Relaxed surfaces of NaBaBS3 (P21/c)

Miller indices refer to the conventional cell with roughly a = 6.7 Å, b = 11.6 Å, c = 7.3 Å, beta = 100.0°. A slab's termination, or an adsorbate's site, needn't be the most stable one. Unless it was free, the lattice is the bulk crystal's, which may come from another functional.

A (001) slab (16 B, 16 Ba, 16 Na and 48 S atoms), relaxed in r2SCAN+rVV10:
96
Lattice="11.4746 0 0 0 13.3268 0 0 0 29.3239" pbc="T T F"
S 8.761 7.966 7.732
Na 8.626 10.742 7.967
Na 8.834 5.267 8.25
S 4.095 3.125 8.591
S 3.693 9.848 8.747
S 0.817 1.37 8.755
S 9.52 13.213 8.992
Ba 1.205 4.378 9.127
B 10.528 1.388 9.171
B 4.779 4.648 9.247
B 9.882 8.095 9.163
B 4.682 11.268 9.288
Ba 1.099 11.72 9.39
S 3.741 6.128 9.559
Ba 6.196 8.051 9.636
S 3.968 12.913 9.556
Ba 6.688 1.451 9.654
S 6.554 4.746 9.738
S 6.48 11.162 9.668
S 9.748 2.936 9.802
S 10.703 6.646 9.902
S 10.201 9.705 9.977
Na 2.84 1.686 10.744
Na 2.357 8.213 10.693
Na 8.692 11.649 11.292
Na 8.83 5.03 11.446
S 1.754 3.855 12.148
S 1.866 10.521 12.219
S 4.989 2.089 12.459
S 7.649 7.233 12.543
S 4.919 8.717 12.514
S 7.69 0.567 12.584
Ba 4.813 5.357 12.607
Ba 4.837 11.989 12.594
B 0.989 11.993 12.832
B 6.735 2.076 12.929
B 0.958 5.338 12.866
B 6.686 8.729 12.92
S 1.9 0.228 13.004
Ba 10.575 2.036 13.03
Ba 10.574 8.631 12.995
S 1.92 6.852 13.123
S 10.712 11.949 13.257
S 10.729 5.278 13.454
S 7.54 3.556 13.599
S 7.512 10.204 13.58
Na 2.994 2.353 14.353
Na 2.942 9.066 14.4
Na 8.459 5.823 14.903
Na 8.511 12.439 14.855
S 3.912 4.621 15.657
S 3.939 11.3 15.672
S 0.724 2.899 15.8
S 0.74 9.553 15.999
S 9.533 1.324 16.132
Ba 0.878 6.141 16.226
S 9.552 7.95 16.25
B 4.718 6.101 16.325
B 4.766 12.775 16.333
Ba 0.88 12.87 16.255
B 10.495 2.839 16.39
B 10.463 9.512 16.421
Ba 6.641 2.818 16.649
S 3.802 0.943 16.713
S 3.763 7.61 16.669
Ba 6.616 9.516 16.66
S 6.532 12.788 16.738
S 6.464 6.087 16.795
S 9.586 10.984 17.034
S 9.7 4.322 17.109
Na 2.62 3.145 17.81
Na 2.763 9.856 17.961
Na 8.613 6.49 18.51
Na 9.134 13.301 18.577
S 1.25 11.798 19.274
S 0.74 1.528 19.354
S 4.9 3.43 19.516
S 1.705 5.24 19.454
Ba 5.262 0.125 19.617
Ba 4.766 6.726 19.601
S 4.975 10.342 19.587
S 7.714 2.05 19.695
S 7.485 8.591 19.698
Ba 10.355 9.782 19.861
B 6.674 3.529 20.008
B 6.773 10.237 19.965
B 1.567 0.081 20.089
Ba 10.247 3.802 20.132
B 0.926 6.79 20.083
S 1.933 8.291 20.26
S 10.637 6.808 20.502
S 7.764 11.656 20.504
S 7.357 5.052 20.665
Na 2.617 2.91 21.003
Na 2.827 10.763 21.285
S 2.692 0.211 21.516

A (001) slab (8 B, 8 Ba, 8 Na and 24 S atoms), relaxed in r2SCAN+rVV10:
48
Lattice="6.6634 0 0 0 11.4746 0 0 0 30.6818" pbc="T T F"
Na 4.877 2.801 8.035
S 2.867 1.48 9.085
S 4.327 5.014 9.421
B 1.306 0.947 9.834
S 6.038 7.656 9.813
S 6.558 2.103 10.031
B 4.509 6.725 10.044
Ba 1.128 5.067 10.055
Ba 4.4 10.396 10.409
S 1.12 10.753 10.492
S 3.077 7.492 10.889
Na 4.168 2.923 11.306
Na 0.83 8.555 12.07
S 2.051 4.005 12.861
S 3.784 0.764 13.028
Ba 0.511 0.966 13.209
B 0.532 4.796 13.487
S 5.354 9.604 13.492
S 5.647 3.867 13.622
B 3.814 10.542 13.681
Ba 3.837 6.71 13.88
S 0.556 6.525 14.026
S 2.325 9.765 14.363
Na 3.496 2.743 14.972
Na 0.126 8.732 15.71
S 1.296 1.71 16.319
S 3.066 4.949 16.656
Ba 6.448 4.765 16.802
B 6.472 0.932 17.001
S 4.638 7.608 17.06
S 4.931 1.871 17.19
B 3.089 6.678 17.195
Ba 3.111 10.508 17.472
S 6.501 10.71 17.654
S 1.571 7.469 17.821
Na 2.792 2.92 18.611
Na 6.118 8.551 19.376
S 0.545 3.983 19.793
S 2.502 0.722 20.19
Ba 5.885 1.079 20.273
B 5.777 4.75 20.638
Ba 2.494 6.407 20.626
S 3.728 9.372 20.65
B 2.316 10.528 20.848
S 4.247 3.819 20.868
S 5.958 6.46 21.261
S 0.755 9.994 21.597
Na 5.408 8.674 22.646

A (100) slab (8 B, 8 Ba, 8 Na and 24 S atoms), relaxed in r2SCAN+rVV10:
48
Lattice="7.2624 0 0 0 11.4746 0 0 0 28.1941" pbc="T T F"
S 6.987 1.565 8.079
S 3.356 4.172 8.079
S 1.342 6.502 9.004
S 4.974 10.71 9.004
Na 3.398 8.324 9.096
Na 7.029 8.888 9.096
B 5.876 0.821 9.265
B 2.244 4.917 9.265
Ba 2.506 1.327 9.412
Ba 6.137 4.41 9.412
S 5.45 1.701 10.84
S 1.819 4.037 10.84
S 5.342 7.48 10.815
S 1.71 9.732 10.815
Ba 1.096 6.782 12.318
Ba 4.727 10.43 12.318
B 4.933 6.616 12.369
B 1.302 10.596 12.369
S 1.994 0.777 12.642
Na 0.074 2.76 12.64
Na 3.705 2.978 12.64
S 5.626 4.96 12.642
S 3.978 7.444 13.672
S 0.347 9.768 13.672
S 5.52 1.707 14.522
S 1.889 4.03 14.522
S 0.241 6.515 15.552
Na 2.162 8.497 15.554
Na 5.793 8.715 15.554
S 3.873 10.697 15.552
B 4.565 0.878 15.825
B 0.934 4.859 15.825
Ba 1.14 1.045 15.876
Ba 4.772 4.693 15.876
S 4.157 1.743 17.38
S 0.526 3.994 17.38
S 4.048 7.438 17.354
S 0.417 9.774 17.354
Ba 6.993 7.064 18.782
Ba 3.362 10.147 18.782
B 3.623 6.558 18.929
B 7.254 10.654 18.929
Na 6.1 2.587 19.098
Na 2.469 3.151 19.098
S 0.894 0.765 19.19
S 4.525 4.973 19.19
S 2.511 7.302 20.115
S 6.142 9.909 20.115

A (110) slab (8 B, 8 Ba, 8 Na and 24 S atoms), relaxed in r2SCAN+rVV10:
48
Lattice="7.2624 0 0 1.3953 13.1954 0 0 0 27.137" pbc="T T F"
Na 5.232 4.742 8.153
Na 8.174 11.992 8.174
S 4.804 0.499 8.705
S 6.907 6.662 9.04
S 6.886 9.797 8.969
S 6.931 2.877 9.056
B 5.747 1.668 9.73
B 6.311 8.242 9.703
S 3.076 11.611 9.831
Ba 2.319 8.306 9.89
S 3.211 4.939 10.103
Ba 2.323 1.688 10.156
S 5.3 8.293 11.245
S 5.42 1.662 11.536
Ba 6.08 11.578 11.498
B 2.645 11.61 11.601
Ba 6.106 4.921 11.672
B 2.288 4.995 11.67
S 1.655 6.551 12.375
S 1.71 10.264 12.393
S 1.84 3.506 12.625
S 3.323 12.932 12.668
Na 3.568 8.297 13.423
Na 7.189 8.419 13.505
Na 7.336 1.559 13.632
Na 3.694 1.681 13.714
S 5.422 6.472 14.512
S 5.335 10.241 14.468
S 6.948 12.909 14.744
S 5.607 3.427 14.762
B 4.975 4.983 15.467
Ba 1.156 5.057 15.465
B 6.013 11.563 15.536
S 1.842 8.316 15.601
Ba 2.578 11.596 15.639
S 1.962 1.685 15.892
S 4.051 5.04 17.034
Ba 4.94 8.29 16.981
Ba 4.943 1.673 17.247
S 5.582 11.562 17.306
B 0.951 1.736 17.434
B 1.516 8.31 17.407
S 0.355 3.316 18.097
S 7.593 7.101 18.081
S 0.377 0.181 18.168
S 2.459 9.479 18.431
Na 2.031 5.236 18.984
Na 7.746 11.182 18.963
